Relaxed structures: PbSiO3

Biaxial strain was applied to PbSiO3 in the (111) plane. Positive strain is tensile. Indices refer to the conventional cell of the ordered crystal (Pm-3m). The atoms and the rest of the lattice relaxed, so that the only stress is the imposed one.

PbSiO3 (Pm-3m), relaxed in PBE (VASP):
{"group": "Pm-3m", "cell": {"a": 3.747}, "sites": [["O", "3c", 0, 0.5, 0.5], ["Pb", "1a", 0, 0, 0], ["Si", "1b", 0.5, 0.5, 0.5]]}

PbSiO3 (Pm-3m), -1.6% biaxial strain in the (111) plane, relaxed in PBE (VASP):
{"group": "R-3m", "cell": {"a": 5.214, "c": 6.522}, "sites": [["O", "9e", 0, 0.5, 0], ["Pb", "3a", 0, 0, 0], ["Si", "3b", 0, 0, 0.5]]}

PbSiO3 (Pm-3m), -0.8% biaxial strain in the (111) plane, relaxed in PBE (VASP):
{"group": "R-3m", "cell": {"a": 5.257, "c": 6.506}, "sites": [["O", "9e", 0, 0.5, 0], ["Pb", "3a", 0, 0, 0], ["Si", "3b", 0, 0, 0.5]]}

PbSiO3 (Pm-3m), +0.8% biaxial strain in the (111) plane, relaxed in PBE (VASP):
{"group": "R-3m", "cell": {"a": 5.342, "c": 6.475}, "sites": [["O", "9e", 0, 0.5, 0], ["Pb", "3a", 0, 0, 0], ["Si", "3b", 0, 0, 0.5]]}

PbSiO3 (Pm-3m), +1.6% biaxial strain in the (111) plane, relaxed in PBE (VASP):
{"group": "R-3m", "cell": {"a": 5.384, "c": 6.461}, "sites": [["O", "9e", 0, 0.5, 0], ["Pb", "3a", 0, 0, 0], ["Si", "3b", 0, 0, 0.5]]}

PbSiO3 (Pm-3m), +1.6% biaxial strain in the (111) plane, other dimensions held, relaxed in PBE (VASP):
{"group": "R-3m", "cell": {"a": 5.384, "c": 6.49}, "sites": [["O", "9e", 0, 0.5, 0], ["Pb", "3a", 0, 0, 0], ["Si", "3b", 0, 0, 0.5]]}
